Relaxed structures from a DFT study of an O vacancy in amorphous In-Ga oxide (In:Ga = 1:5)

They can include metastable forms and reference structures, such as a clean host or a free molecule. Learned potentials proposed many of the starting structures, and made any amorphous part.

A periodic cell (Ga60In12O107), relaxed in r2SCAN:
179
Lattice="12.9607 0 0 0 12.9607 0 0 0 12.9607" pbc="T T T"
In 7.606 5.473 0.005
Ga 2.213 8.767 0.015
O 3.64 4.867 0.189
O 5.08 11.789 0.162
Ga 5.516 0.794 0.328
O 12.521 2.245 0.42
Ga 12.211 4.039 0.532
O 10.538 9.799 0.506
O 0.816 5.015 0.888
Ga 4.618 6.3 0.861
O 7.851 10.713 0.903
Ga 11.234 11.638 0.885
O 10.854 6.839 1.02
Ga 3.066 12.123 0.993
Ga 8.504 12.725 0.955
O 5.324 2.771 1.125
O 7.942 7.303 1.14
O 3.493 7.678 1.162
O 2.739 10.294 1.242
Ga 9.323 2.933 1.316
O 1.035 7.968 1.389
O 5.671 9.267 1.45
O 7.93 4.119 1.542
In 12.105 8.627 1.46
O 2.265 2.616 1.607
O 4.237 0.505 1.679
O 10.709 4.147 1.7
Ga 6.154 11.119 1.672
Ga 0.597 1.56 1.858
O 12.451 10.649 2
O 1.679 12.886 2.017
O 5.898 5.731 2.084
O 6.915 12.853 2.052
O 9.042 1.383 2.228
Ga 4.032 9.443 2.242
Ga 1.645 4.205 2.303
O 9.872 11.786 2.34
Ga 3.824 2.14 2.437
Ga 6.212 3.877 2.38
In 9.327 9.787 2.384
Ga 10.276 5.87 2.453
O 12.275 0.415 2.685
Ga 2.03 7.358 2.797
Ga 7.25 7.186 2.872
Ga 0.454 11.861 2.905
O 0.29 3.162 3.031
O 2.622 5.567 3.023
O 4.797 11.116 3.017
O 10.924 8.535 3.24
O 7.731 9.032 3.367
Ga 7.437 0.972 3.462
O 4.517 3.611 3.494
O 8.785 6.208 3.567
O 3.307 8.484 3.601
O 11.603 5.782 3.727
In 10.568 0.21 3.791
O 6.936 2.77 3.772
O 3.395 1.212 4.065
O 0.782 7.457 4.182
Ga 4.381 12.526 4.177
O 6.046 7.363 4.319
In 11.886 3.76 4.418
Ga 3.693 5.016 4.491
Ga 11.832 7.505 4.542
O 6.064 0.266 4.723
O 8.719 0.574 4.731
O 0.569 11.446 4.681
O 9.867 3.964 4.929
Ga 7.013 9.371 5.031
O 11.319 1.673 5.25
Ga 4.106 8.223 5.244
O 10.725 11.477 5.187
Ga 6.004 3.131 5.34
Ga 9.466 5.709 5.284
O 2.494 3.946 5.54
O 3.432 11.836 5.548
Ga 3.087 2.18 5.604
O 5.439 4.922 5.561
O 3.45 6.501 5.615
O 7.738 10.993 5.574
O 5.305 9.55 5.678
Ga 12.234 10.532 5.686
In 9.222 2.217 5.88
Ga 6.71 6.654 5.86
Ga 1.36 7.83 5.917
O 10.691 6.876 5.988
O 12.493 8.734 5.956
O 7.952 8.136 6.081
Ga 6.819 12.492 6.239
O 12.737 3.743 6.327
O 2.713 8.944 6.343
O 4.756 2.272 6.408
Ga 9.345 11.453 6.369
In 1.569 12.287 6.376
O 8.026 5.537 6.47
O 7.385 2.838 6.614
O 1.946 1.339 6.728
O 0.622 6.417 6.848
Ga 11.993 2.173 6.97
Ga 1.327 4.681 6.994
In 4.074 10.587 7.145
Ga 4.467 5.603 7.168
O 5.555 7.106 7.236
O 8.454 12.906 7.229
O 12.815 11.205 7.292
O 9.876 10.04 7.462
O 5.608 12.077 7.527
Ga 8.8 8.529 7.638
O 10.27 2.396 7.654
Ga 7.456 4.307 7.745
In 11.793 7.244 7.795
O 12.842 1.067 8.132
O 2.946 5.222 8.051
O 2.381 11.411 8.108
O 5.67 4.359 8.206
Ga 5.078 2.553 8.257
Ga 1.617 1.819 8.551
O 1.051 3.67 8.63
O 9.707 7.275 8.655
O 7.429 9.135 8.721
Ga 0.914 10.421 8.671
Ga 5.876 8.081 8.808
O 4.657 9.526 8.849
O 10.632 12.413 8.816
O 12.157 9.11 8.916
Ga 10.991 10.563 8.936
O 3.403 2.486 9
Ga 8.904 0.092 9.077
O 6.215 1.499 9.145
O 8.731 4.473 9.063
Ga 5.927 12.679 9.241
Ga 9.942 3.079 9.325
O 1.719 8.856 9.316
O 12.543 6.266 9.515
Ga 2.826 4.188 9.598
Ga 12.205 0.272 9.699
O 6.909 6.544 9.678
Ga 8.71 6.247 9.818
O 4.425 7.177 9.775
O 7.582 11.955 9.789
O 8.865 1.704 10.037
O 11.565 3.234 10.006
Ga 3.401 8.694 9.958
O 0.043 11.475 10.03
Ga 12.812 4.539 10.141
O 1.615 0.931 10.15
Ga 7.862 10.111 10.264
O 4.501 12.263 10.338
O 9.82 10.394 10.379
Ga 5.429 5.918 10.626
In 0.277 8.008 10.608
O 4.394 4.415 10.68
Ga 3.179 0.551 10.956
O 1.574 4.444 10.974
O 6.271 9.915 11.254
O 8.441 8.576 11.438
Ga 4.731 10.857 11.549
Ga 7.929 2.236 11.632
O 9.155 5.808 11.56
O 11.363 7.922 11.552
O 3.514 9.476 11.627
O 6.75 3.726 11.846
O 1.889 7.193 11.796
Ga 10.112 9.231 11.762
Ga 0.763 11.424 11.802
In 11.322 1.166 11.937
O 11.984 4.987 11.941
O 4.351 1.637 11.957
O 0.701 9.608 12.122
Ga 10.801 6.321 12.216
O 2.451 12.234 12.168
Ga 4.815 3.443 12.271
Ga 1.977 5.479 12.439
O 5.85 6.566 12.359
O 9.565 2.617 12.478
O 7.252 0.826 12.618
O 12.561 12.388 12.795
In 6.974 8.759 12.89
O 9.99 12.7 12.857

A periodic cell (Ga60In12O107), relaxed in HSE06:
179
Lattice="12.9607 0 0 0 12.9607 0 0 0 12.9607" pbc="T T T"
Ga 2.211 8.768 0.013
O 3.632 4.875 0.171
O 5.084 11.801 0.161
Ga 5.502 0.805 0.31
O 12.507 2.237 0.422
Ga 12.199 4.029 0.512
O 10.541 9.798 0.529
O 0.807 5 0.861
Ga 4.614 6.297 0.858
O 7.853 10.725 0.941
Ga 11.228 11.633 0.904
O 10.863 6.852 1.02
Ga 3.051 12.133 0.996
Ga 8.498 12.748 0.971
O 5.308 2.775 1.107
O 7.917 7.286 1.135
O 3.496 7.683 1.153
O 2.743 10.302 1.233
Ga 9.307 2.939 1.306
O 1.031 7.984 1.399
O 7.907 4.117 1.522
In 12.107 8.636 1.486
O 5.671 9.293 1.457
O 2.243 2.615 1.631
O 4.222 0.517 1.653
O 10.691 4.16 1.666
Ga 6.143 11.145 1.675
Ga 0.579 1.566 1.865
O 12.451 10.655 2.017
O 1.665 12.892 2.017
O 5.879 5.726 2.092
O 6.914 12.862 2.065
O 9.027 1.392 2.219
Ga 4.029 9.451 2.233
Ga 1.624 4.212 2.29
Ga 3.811 2.137 2.432
Ga 6.189 3.876 2.364
Ga 10.297 5.869 2.446
In 9.336 9.811 2.413
O 9.884 11.794 2.367
O 12.274 0.422 2.711
Ga 2.025 7.364 2.801
Ga 7.272 7.168 2.875
Ga 0.451 11.871 2.914
O 0.261 3.183 3.017
O 2.587 5.569 3.027
O 4.781 11.135 3.009
O 10.928 8.545 3.248
O 7.761 9.012 3.373
Ga 7.441 0.977 3.469
O 4.492 3.616 3.465
O 8.81 6.202 3.557
O 3.312 8.482 3.588
O 11.608 5.785 3.731
In 10.579 0.207 3.818
O 6.903 2.763 3.758
O 3.417 1.206 4.068
O 0.777 7.472 4.186
Ga 4.396 12.525 4.194
O 6.082 7.356 4.319
In 11.9 3.772 4.433
Ga 3.685 5.006 4.475
Ga 11.829 7.51 4.545
O 6.083 0.247 4.736
O 8.735 0.601 4.729
O 0.578 11.461 4.688
O 9.889 3.974 4.929
Ga 7.02 9.347 5.027
Ga 4.094 8.218 5.233
O 10.732 11.48 5.21
O 11.326 1.685 5.252
Ga 6.015 3.129 5.343
Ga 9.478 5.715 5.278
O 2.501 3.94 5.543
O 5.441 4.907 5.547
Ga 3.092 2.175 5.604
O 3.478 6.49 5.595
O 7.747 10.973 5.565
O 3.449 11.825 5.556
O 5.309 9.524 5.67
Ga 12.251 10.548 5.695
In 9.238 2.239 5.866
Ga 6.714 6.651 5.867
Ga 1.336 7.848 5.92
O 10.706 6.871 5.992
O 12.491 8.749 5.953
O 7.95 8.133 6.105
Ga 6.828 12.465 6.246
O 12.747 3.743 6.325
O 2.711 8.932 6.331
O 4.763 2.265 6.395
Ga 9.345 11.429 6.375
In 1.598 12.277 6.378
O 8.031 5.528 6.451
O 7.403 2.84 6.596
O 1.952 1.325 6.723
O 0.62 6.426 6.849
Ga 11.991 2.183 6.974
Ga 1.334 4.692 6.991
Ga 4.473 5.584 7.145
In 4.084 10.566 7.139
O 5.565 7.079 7.247
O 8.454 12.869 7.233
O 12.847 11.217 7.29
O 9.866 10.032 7.482
O 5.62 12.038 7.527
O 10.264 2.389 7.642
Ga 7.459 4.303 7.73
Ga 8.792 8.523 7.663
In 11.791 7.247 7.803
O 2.954 5.234 8.038
O 12.84 1.088 8.141
O 2.399 11.392 8.097
Ga 5.077 2.543 8.243
O 5.676 4.34 8.179
Ga 1.621 1.83 8.543
O 1.061 3.68 8.616
O 9.7 7.258 8.654
Ga 0.922 10.438 8.679
Ga 5.873 8.062 8.812
O 7.429 9.111 8.756
O 4.658 9.506 8.835
O 10.632 12.402 8.836
O 12.153 9.117 8.912
O 3.402 2.509 8.97
Ga 10.977 10.554 8.953
Ga 8.9 0.079 9.077
O 6.2 1.47 9.115
O 8.726 4.462 9.051
Ga 5.922 12.655 9.236
Ga 9.936 3.067 9.314
O 1.713 8.871 9.329
O 12.549 6.288 9.513
Ga 2.83 4.199 9.581
Ga 12.205 0.278 9.697
O 6.905 6.526 9.684
Ga 8.704 6.222 9.813
O 4.428 7.189 9.796
O 7.58 11.943 9.79
O 8.855 1.697 10.027
O 11.561 3.271 9.955
Ga 3.401 8.704 9.956
O 0.056 11.488 10.034
O 1.64 0.935 10.132
Ga 12.809 4.558 10.128
Ga 7.858 10.104 10.287
O 4.505 12.252 10.347
O 9.818 10.387 10.395
Ga 5.423 5.922 10.636
In 0.276 8.02 10.611
O 4.395 4.418 10.669
O 1.572 4.467 10.948
Ga 3.181 0.538 10.957
O 6.277 9.918 11.287
O 11.362 7.928 11.549
O 8.443 8.603 11.481
Ga 7.929 2.229 11.632
O 9.15 5.824 11.563
O 3.509 9.486 11.62
Ga 4.736 10.853 11.564
O 6.751 3.713 11.838
O 1.868 7.199 11.804
Ga 10.119 9.237 11.784
Ga 0.76 11.425 11.806
O 4.351 1.64 11.937
O 11.964 4.984 11.929
In 11.319 1.136 11.953
O 0.706 9.613 12.117
Ga 10.801 6.33 12.218
O 2.438 12.245 12.175
Ga 4.817 3.445 12.256
Ga 1.973 5.48 12.426
O 5.846 6.536 12.365
O 9.559 2.599 12.477
O 7.246 0.83 12.627
O 12.547 12.371 12.801
In 7 8.795 12.933
O 9.986 12.695 12.882
In 7.6 5.472 12.954

A periodic cell (Ga60In12O107), relaxed in r2SCAN:
179
Lattice="12.9607 0 0 0 12.9607 0 0 0 12.9607" pbc="T T T"
In 7.565 5.589 0.019
O 0.238 2.275 0.217
O 3.527 4.892 0.178
O 4.875 11.854 0.194
Ga 5.464 0.95 0.391
Ga 12.148 3.851 0.477
O 10.523 9.831 0.487
Ga 4.571 6.302 0.819
O 7.733 10.716 0.914
Ga 11.298 11.825 0.926
Ga 3.027 12.322 0.931
O 0.827 4.832 0.977
O 10.802 6.761 1.004
Ga 8.471 12.625 0.969
O 5.324 2.86 1.051
O 3.41 7.671 1.117
Ga 9.484 2.877 1.175
O 7.902 7.431 1.165
O 8.062 4.066 1.304
O 1.004 7.997 1.376
In 12.05 8.621 1.393
O 5.458 9.375 1.354
Ga 6.053 11.182 1.61
O 4.103 0.7 1.684
O 2.533 10.604 1.682
Ga 0.323 1.39 1.849
O 6.757 0.01 1.864
O 8.841 1.349 1.857
O 5.97 5.648 1.878
O 12.491 10.675 1.887
O 1.531 0.005 1.97
O 10.849 3.997 1.972
O 11.736 0.457 2.078
Ga 1.894 3.941 2.204
O 9.796 11.749 2.219
Ga 6.338 3.845 2.275
In 9.261 9.722 2.292
Ga 3.968 9.596 2.373
Ga 3.629 2.324 2.504
Ga 10.319 5.777 2.46
Ga 1.019 11.309 2.667
Ga 2.046 7.277 2.75
Ga 7.298 7.183 2.916
O 0.431 2.887 2.984
O 2.684 5.519 2.99
O 4.875 11.184 3.076
O 10.91 8.526 3.179
Ga 7.516 1.053 3.284
O 7.692 9.034 3.398
O 8.797 6.105 3.536
O 4.704 3.583 3.636
O 3.304 8.464 3.598
O 7.081 2.834 3.676
O 11.623 5.748 3.749
In 10.717 12.955 3.806
O 3.416 1.216 4.102
O 0.793 7.432 4.12
In 11.873 3.64 4.214
O 5.985 7.148 4.211
Ga 4.536 12.645 4.183
O 8.862 0.627 4.421
Ga 3.746 5.034 4.477
Ga 11.811 7.48 4.494
O 0.736 11.368 4.483
O 6.215 0.356 4.689
O 9.921 3.809 4.991
Ga 7.101 9.43 5.103
O 11.425 1.537 5.165
Ga 6.002 3.09 5.226
O 10.819 11.358 5.18
Ga 9.48 5.55 5.266
Ga 4.057 8.243 5.289
O 2.557 3.934 5.527
Ga 3.121 2.181 5.643
O 3.46 6.499 5.631
Ga 12.392 10.486 5.557
O 3.706 11.831 5.567
O 5.451 4.882 5.663
O 5.353 9.487 5.699
O 7.863 10.978 5.687
Ga 6.649 6.537 5.8
O 10.639 6.817 5.936
Ga 1.339 7.8 5.871
O 12.494 8.687 5.865
In 9.253 1.982 5.951
O 7.854 8.008 6.019
O 12.805 3.697 6.139
In 1.814 12.198 6.231
Ga 7.031 12.575 6.21
O 2.648 8.976 6.329
O 4.8 2.236 6.438
O 7.383 2.76 6.531
O 8.038 5.484 6.471
Ga 9.554 11.453 6.591
O 2.011 1.256 6.727
Ga 12.053 2.175 6.831
O 0.636 6.365 6.814
Ga 1.334 4.627 6.907
O 8.63 0.109 6.994
O 0.244 11.087 7.102
Ga 4.47 5.567 7.205
In 4.356 10.668 7.22
O 5.569 7.049 7.253
O 9.812 9.654 7.282
O 10.403 2.452 7.65
Ga 8.704 8.262 7.588
O 5.86 12.204 7.629
Ga 7.505 4.191 7.683
In 11.741 7.03 7.711
O 12.842 0.992 7.977
O 2.938 5.122 8.027
O 2.63 11.464 8.111
O 10.797 11.758 8.061
Ga 5.05 2.568 8.262
O 5.73 4.314 8.282
Ga 1.566 1.72 8.531
O 1.014 3.578 8.548
Ga 1.21 10.37 8.541
O 9.667 7.077 8.636
O 7.438 9.05 8.739
Ga 5.902 7.972 8.839
O 12.162 8.839 8.8
Ga 10.834 10.066 8.774
O 4.705 9.459 8.871
O 3.39 2.353 9.03
Ga 12.087 12.642 8.964
O 8.748 4.234 9.076
O 1.776 8.793 9.313
O 6.195 1.653 9.417
Ga 9.993 2.769 9.402
Ga 6.148 12.739 9.374
O 12.468 6.116 9.473
Ga 2.745 4.095 9.561
O 6.952 6.447 9.697
Ga 8.724 5.996 9.784
O 4.477 7.103 9.817
O 0.196 11.349 9.84
Ga 3.46 8.622 9.983
O 7.745 11.98 10.039
Ga 12.781 4.44 10.149
O 10.943 0.397 10.214
O 1.489 0.967 10.209
O 11.652 3.002 10.159
Ga 7.808 10.06 10.273
O 9.869 10.378 10.327
O 4.564 12.355 10.336
O 8.783 1.792 10.419
In 0.217 7.935 10.491
Ga 5.49 5.738 10.609
O 4.224 4.413 10.654
Ga 9.22 12.908 10.788
Ga 3.14 0.612 10.891
Ga 7.096 2.299 11.01
O 1.516 4.301 10.957
O 6.179 9.972 11.256
O 11.34 7.911 11.548
O 8.384 8.673 11.501
O 6.504 3.975 11.646
O 9.161 5.758 11.569
Ga 4.631 10.916 11.551
In 11.925 1.402 11.743
O 1.758 7.066 11.73
O 3.466 9.447 11.664
Ga 0.752 11.375 11.656
Ga 10.092 9.24 11.772
O 4.144 1.722 12.003
O 12.118 5.037 11.967
O 0.702 9.575 12.067
O 2.417 12.203 12.101
Ga 10.82 6.276 12.193
O 6.942 0.983 12.273
Ga 4.6 3.518 12.295
O 5.797 6.638 12.322
Ga 1.795 5.363 12.439
O 12.435 12.389 12.502
O 9.668 12.561 12.552
O 10.617 2.751 12.725
Ga 2.131 8.557 12.865
In 6.812 8.762 12.873

A periodic cell (Ga60In12O107), relaxed in HSE06:
179
Lattice="12.9607 0 0 0 12.9607 0 0 0 12.9607" pbc="T T T"
In 7.541 5.576 0.02
O 0.133 2.241 0.22
O 3.512 4.889 0.158
O 4.874 11.858 0.192
Ga 5.454 0.964 0.373
Ga 12.112 3.85 0.46
O 10.557 9.838 0.509
Ga 4.558 6.294 0.806
O 0.814 4.797 0.942
O 7.755 10.725 0.944
Ga 3.025 12.329 0.936
O 5.298 2.859 1.035
O 10.815 6.774 1.001
Ga 11.359 11.784 1.002
Ga 8.498 12.635 0.979
O 3.409 7.669 1.096
Ga 9.443 2.903 1.203
O 7.883 7.402 1.166
O 8.016 4.066 1.309
O 5.461 9.402 1.342
O 1.008 7.989 1.371
In 12.064 8.607 1.417
Ga 6.064 11.206 1.6
O 4.101 0.704 1.666
O 2.555 10.637 1.729
O 6.775 0.025 1.85
Ga 0.316 1.399 1.86
O 8.861 1.352 1.881
O 5.933 5.635 1.866
O 12.535 10.643 1.938
O 1.528 0.02 1.972
O 10.832 4.015 1.959
O 11.767 0.42 2.129
Ga 1.873 3.946 2.197
O 9.824 11.754 2.222
Ga 6.292 3.844 2.269
In 9.283 9.742 2.309
Ga 3.991 9.621 2.384
Ga 3.618 2.316 2.497
Ga 10.351 5.793 2.461
Ga 2.052 7.289 2.748
Ga 1.047 11.331 2.7
Ga 7.345 7.187 2.929
O 0.411 2.899 2.983
O 2.651 5.518 2.987
O 4.907 11.196 3.078
O 10.909 8.517 3.176
Ga 7.518 1.054 3.287
O 7.737 9.03 3.409
O 8.835 6.111 3.534
O 4.683 3.588 3.618
O 3.33 8.458 3.579
O 7.045 2.823 3.661
O 11.65 5.751 3.748
In 10.715 0.011 3.835
O 3.442 1.209 4.099
O 0.798 7.455 4.116
In 11.884 3.655 4.232
O 6.035 7.145 4.204
Ga 4.559 12.642 4.196
O 8.869 0.648 4.427
Ga 3.731 5.024 4.46
Ga 11.816 7.486 4.5
O 0.757 11.394 4.507
O 6.24 0.332 4.69
O 9.938 3.816 4.991
Ga 7.114 9.417 5.107
O 11.424 1.547 5.176
Ga 6.012 3.097 5.224
O 10.836 11.369 5.189
Ga 9.492 5.553 5.264
Ga 4.046 8.241 5.282
O 2.566 3.93 5.535
Ga 3.131 2.178 5.634
O 5.459 4.875 5.647
O 3.492 6.489 5.607
Ga 12.412 10.511 5.572
O 3.723 11.815 5.564
O 5.359 9.467 5.69
O 7.879 10.965 5.689
Ga 6.652 6.537 5.803
O 12.492 8.711 5.846
O 10.664 6.804 5.94
Ga 1.311 7.82 5.872
In 9.264 1.991 5.955
O 7.854 8.008 6.044
O 12.814 3.696 6.137
In 1.846 12.193 6.24
Ga 7.056 12.56 6.209
O 2.646 8.959 6.315
O 4.815 2.228 6.414
O 8.043 5.479 6.449
O 7.399 2.767 6.519
Ga 9.571 11.448 6.601
O 2.018 1.245 6.707
Ga 12.057 2.183 6.838
O 0.623 6.374 6.806
Ga 1.333 4.638 6.908
O 8.651 0.1 6.985
O 0.284 11.087 7.109
Ga 4.467 5.557 7.177
In 4.384 10.661 7.21
O 5.573 7.03 7.256
O 9.799 9.665 7.311
O 10.405 2.465 7.646
Ga 8.699 8.269 7.611
O 5.878 12.188 7.621
Ga 7.506 4.199 7.668
In 11.73 7.006 7.727
O 12.847 1.007 7.984
O 2.93 5.155 8.014
O 2.668 11.453 8.1
O 10.842 11.745 8.054
Ga 5.056 2.57 8.236
O 5.732 4.306 8.25
Ga 1.59 1.728 8.51
O 1.009 3.581 8.535
O 9.651 7.057 8.632
Ga 1.237 10.404 8.562
Ga 5.896 7.958 8.837
O 12.14 8.807 8.805
O 7.438 9.028 8.773
Ga 10.846 10.066 8.784
O 4.71 9.449 8.852
O 3.389 2.414 8.963
Ga 12.093 12.664 8.979
O 8.74 4.243 9.065
O 1.768 8.814 9.321
O 6.17 1.636 9.402
Ga 9.982 2.784 9.394
Ga 6.135 12.725 9.367
Ga 2.739 4.117 9.539
O 12.463 6.099 9.472
O 6.936 6.435 9.7
Ga 8.706 5.992 9.79
O 4.471 7.12 9.826
O 0.198 11.36 9.85
Ga 3.458 8.638 9.968
O 7.726 11.963 10.032
O 1.564 0.914 10.141
O 10.915 0.381 10.215
O 11.618 2.994 10.184
Ga 12.761 4.417 10.153
Ga 7.813 10.047 10.293
O 9.87 10.368 10.329
O 4.574 12.323 10.348
O 8.754 1.796 10.378
In 0.211 7.925 10.48
O 4.212 4.427 10.644
Ga 5.47 5.754 10.618
Ga 9.171 12.922 10.765
Ga 3.153 0.569 10.902
O 1.504 4.304 10.934
Ga 7.073 2.3 10.988
O 6.191 9.952 11.281
O 11.339 7.916 11.543
O 8.403 8.704 11.548
O 6.484 3.964 11.637
O 9.138 5.781 11.579
Ga 4.651 10.894 11.569
O 1.73 7.054 11.724
O 3.46 9.451 11.65
Ga 0.739 11.373 11.669
In 11.742 1.352 11.832
Ga 10.116 9.261 11.789
O 4.137 1.72 11.983
O 12.082 5.033 11.962
O 0.711 9.572 12.066
O 2.394 12.207 12.123
O 6.918 0.995 12.25
Ga 10.805 6.289 12.19
Ga 4.586 3.517 12.276
O 5.794 6.628 12.323
Ga 1.786 5.349 12.421
O 12.397 12.356 12.523
O 9.639 12.632 12.524
O 10.533 2.787 12.726
Ga 2.128 8.535 12.848
In 6.83 8.763 12.901
